Relaxed crystal structures

Ca6GeO8 (Fm-3m), relaxed in r2SCANh:
{"group": "Fm-3m", "cell": {"a": 9.383}, "sites": [["Ca", "24d", 0, 0.25, 0.25], ["Ge", "4a", 0, 0, 0], ["O", "8c", 0.25, 0.25, 0.25], ["O", "24e", 0.2086, 0, 0]]}

La2GeP2O2 (P-4m2), relaxed in r2SCANh:
{"group": "P-4m2", "cell": {"a": 3.934, "c": 8.963}, "sites": [["La", "2g", 0, 0.5, 0.1429], ["Ge", "1d", 0, 0, 0.5], ["P", "2g", 0, 0.5, 0.6567], ["O", "1a", 0, 0, 0], ["O", "1b", 0.5, 0.5, 0]]}

GeNb2O6 (Cc), relaxed in r2SCANh:
{"group": "Cc", "cell": {"a": 16.812, "b": 4.863, "c": 5.558, "beta": 89.97}, "sites": [["Ge", "4a", 0.004, 0.1897, 0.275], ["Nb", "4a", 0.3295, 0.2566, 0.2977], ["Nb", "4a", 0.6666, 0.2542, 0.1555], ["O", "4a", 0.4252, 0.4251, 0.3497], ["O", "4a", 0.5639, 0.4232, 0.0696], ["O", "4a", 0.3521, 0.042, 0.0342], ["O", "4a", 0.6361, 0.0417, 0.4057], ["O", "4a", 0.2122, 0.0612, 0.3206], ["O", "4a", 0.7753, 0.0629, 0.1166]]}

TiGeWO6 (Cc), relaxed in r2SCANh:
{"group": "Cc", "cell": {"a": 16.455, "b": 4.76, "c": 5.482, "beta": 89.62}, "sites": [["Ge", "4a", 0.004, 0.1907, 0.275], ["W", "4a", 0.3225, 0.2527, 0.2736], ["Ti", "4a", 0.6614, 0.239, 0.1301], ["O", "4a", 0.4194, 0.4123, 0.3464], ["O", "4a", 0.5624, 0.4272, 0.0687], ["O", "4a", 0.3559, 0.046, 0.0246], ["O", "4a", 0.6375, 0.0374, 0.3937], ["O", "4a", 0.2198, 0.065, 0.3131], ["O", "4a", 0.7795, 0.0567, 0.1052]]}

GeNb2O5S (Cc), relaxed in r2SCANh:
{"group": "Cc", "cell": {"a": 18.44, "b": 4.866, "c": 5.721, "beta": 88.82}, "sites": [["Ge", "4a", 0.4405, 0.7098, 0.265], ["Nb", "4a", 0.2836, 0.2522, 0.3263], ["Nb", "4a", 0.6383, 0.2469, 0.1994], ["O", "4a", 0.3668, 0.4413, 0.3695], ["S", "4a", 0.5084, 0.3396, 0.1141], ["O", "4a", 0.3035, 0.0381, 0.0647], ["O", "4a", 0.6135, 0.0568, 0.4537], ["O", "4a", 0.1746, 0.0644, 0.3519], ["O", "4a", 0.7342, 0.0622, 0.1482]]}

Ge2Nb4O11S (Pc), relaxed in r2SCANh:
{"group": "Pc", "cell": {"a": 17.619, "b": 4.866, "c": 5.628, "beta": 89.29}, "sites": [["O", "2a", 0.2625, 0.5687, 0.1166], ["Nb", "2a", 0.3125, 0.2536, 0.2911], ["O", "2a", 0.3321, 0.0466, 0.0234], ["O", "2a", 0.4037, 0.4185, 0.3369], ["Ge", "2a", 0.4797, 0.6864, 0.264], ["O", "2a", 0.5357, 0.4251, 0.0533], ["O", "2a", 0.6032, 0.0367, 0.3795], ["Nb", "2a", 0.6341, 0.2514, 0.1356], ["O", "2a", 0.6769, 0.5557, 0.3006], ["O", "2a", 0.7353, 0.0567, 0.0869], ["Nb", "2a", 0.7887, 0.7561, 0.272], ["O", "2a", 0.8115, 0.5328, 0.0144], ["O", "2a", 0.876, 0.9479, 0.3198], ["Ge", "2a", 0.9526, 0.2105, 0.2113], ["S", "2a", 0.0244, 0.8331, 0.0712], ["O", "2a", 0.1358, 0.5637, 0.4232], ["Nb", "2a", 0.1596, 0.7501, 0.1606], ["O", "2a", 0.1982, 0.0699, 0.3128]]}

Ge2WO6 (Cc), relaxed in r2SCANh:
{"group": "Cc", "cell": {"a": 18.121, "b": 4.495, "c": 5.412, "beta": 94.84}, "sites": [["Ge", "4a", 0.004, 0.2547, 0.275], ["W", "4a", 0.2804, 0.2602, 0.3659], ["Ge", "4a", 0.6335, 0.2562, 0.1452], ["O", "4a", 0.3572, 0.472, 0.4255], ["O", "4a", 0.5437, 0.4429, 0.0797], ["O", "4a", 0.3094, 0.0144, 0.1289], ["O", "4a", 0.5946, -0.0145, 0.3652], ["O", "4a", 0.178, 0.0209, 0.3806], ["O", "4a", 0.7254, 0.0392, 0.1398]]}

TiGeWO6 (Cc), relaxed in r2SCANh:
{"group": "Cc", "cell": {"a": 17.773, "b": 4.601, "c": 5.482, "beta": 93.83}, "sites": [["Ge", "4a", 0.004, 0.251, 0.275], ["W", "4a", 0.2896, 0.2606, 0.34], ["Ti", "4a", 0.6371, 0.2596, 0.1473], ["O", "4a", 0.3716, 0.4478, 0.393], ["O", "4a", 0.5445, 0.4546, 0.0712], ["O", "4a", 0.3163, 0.014, 0.1039], ["O", "4a", 0.5973, -0.0229, 0.3453], ["O", "4a", 0.1851, 0.0273, 0.3564], ["O", "4a", 0.7372, 0.0302, 0.1182]]}

GeWO4 (Pna21), relaxed in r2SCANh:
{"group": "Pna2_1", "cell": {"a": 5.524, "b": 4.943, "c": 11.534}, "sites": [["Ge", "4a", 0.0584, 0.0732, 0.008], ["W", "4a", 0.4173, -0.0059, 0.2492], ["O", "4a", 0.1261, 0.2459, 0.2871], ["O", "4a", 0.1309, 0.7502, 0.1945], ["O", "4a", 0.3562, 0.1624, 0.0919], ["O", "4a", 0.3711, 0.8497, 0.3912]]}

GeNbWO5N (Cc), relaxed in r2SCANh:
{"group": "Cc", "cell": {"a": 16.791, "b": 4.88, "c": 5.522, "beta": 89.6}, "sites": [["Ge", "4a", 0.004, 0.1852, 0.275], ["W", "4a", 0.3405, 0.2447, 0.3873], ["Nb", "4a", 0.6813, 0.2595, 0.2403], ["O", "4a", 0.447, 0.4148, 0.48], ["O", "4a", 0.5862, 0.4251, 0.1966], ["O", "4a", 0.3789, 0.0476, 0.1431], ["O", "4a", 0.6642, 0.0475, 0.5162], ["N", "4a", 0.2434, 0.0778, 0.4216], ["O", "4a", 0.8076, 0.0574, 0.2239]]}

TiGeWO6 (P1), relaxed in r2SCANh:
{"group": "P1", "cell": {"a": 8.593, "b": 4.742, "c": 5.432, "alpha": 90.51, "beta": 90.21, "gamma": 105.88}, "sites": [["Ge", "1a", 0.008, 0.194, 0.275], ["Ge", "1a", 0.0024, 0.7995, 0.7571], ["W", "1a", 0.6579, 0.5511, 0.308], ["Ti", "1a", 0.6527, 0.0368, 0.7998], ["W", "1a", 0.3298, 0.8867, 0.1291], ["Ti", "1a", 0.3377, 0.3824, 0.6403], ["O", "1a", 0.8459, 0.8296, 0.346], ["O", "1a", 0.8447, -0.0141, 0.8442], ["O", "1a", 0.13, 0.9744, 0.0664], ["O", "1a", 0.1256, 0.1294, 0.5631], ["O", "1a", 0.6987, 0.3821, 0.0324], ["O", "1a", 0.7046, 0.2941, 0.5243], ["O", "1a", 0.2719, 0.669, 0.3891], ["O", "1a", 0.2714, 0.5845, 0.8955], ["O", "1a", 0.4229, 0.2518, 0.3059], ["O", "1a", 0.4214, 0.1342, 0.8165], ["O", "1a", 0.5497, 0.8198, 0.1145], ["O", "1a", 0.5485, 0.6909, 0.6006]]}

TiGeWO6 (Cmmm), relaxed in r2SCANh:
{"group": "Cmmm", "cell": {"a": 6.459, "b": 6.626, "c": 8.631}, "sites": [["Ge", "2a", 0, 0, 0], ["Ge", "2c", 0.5, 0, 0.5], ["W", "4k", 0, 0, 0.3493], ["Ti", "4l", 0, 0.5, 0.156], ["O", "4j", 0, 0.2253, 0.5], ["O", "8n", 0, 0.1919, 0.1669], ["O", "4g", 0.2898, 0, 0], ["O", "8o", 0.3016, 0, 0.3416]]}

GeWO4 (Cmmm), relaxed in r2SCANh:
{"group": "Cmmm", "cell": {"a": 6.465, "b": 6.728, "c": 5.593}, "sites": [["W", "4k", 0, 0, 0.2798], ["Ge", "2b", 0.5, 0, 0], ["Ge", "2c", 0.5, 0, 0.5], ["O", "4j", 0, 0.2312, 0.5], ["O", "4i", 0, 0.2062, 0], ["O", "8o", 0.3071, 0, 0.2513]]}

GeWO4 (P213), relaxed in r2SCANh:
{"group": "P2_13", "cell": {"a": 7.289}, "sites": [["Ge", "4a", 0.8175, 0.8175, 0.8175], ["W", "4a", 0.1622, 0.1622, 0.1622], ["O", "4a", 0.2987, 0.2987, 0.2987], ["O", "12b", 0.1432, 0.2682, 0.9418]]}

GeWO4 (P-421m), relaxed in r2SCANh:
{"group": "P-42_1m", "cell": {"a": 4.663, "c": 11.248}, "sites": [["W", "2c", 0, 0.5, 0.081], ["W", "2c", 0, 0.5, 0.2987], ["Ge", "2c", 0, 0.5, 0.5589], ["Ge", "2c", 0, 0.5, 0.8137], ["O", "4e", 0.2317, 0.7317, 0.1884], ["O", "4e", 0.1973, 0.6973, 0.4385], ["O", "4e", 0.1919, 0.6919, 0.6873], ["O", "4e", 0.1984, 0.6984, 0.9362]]}
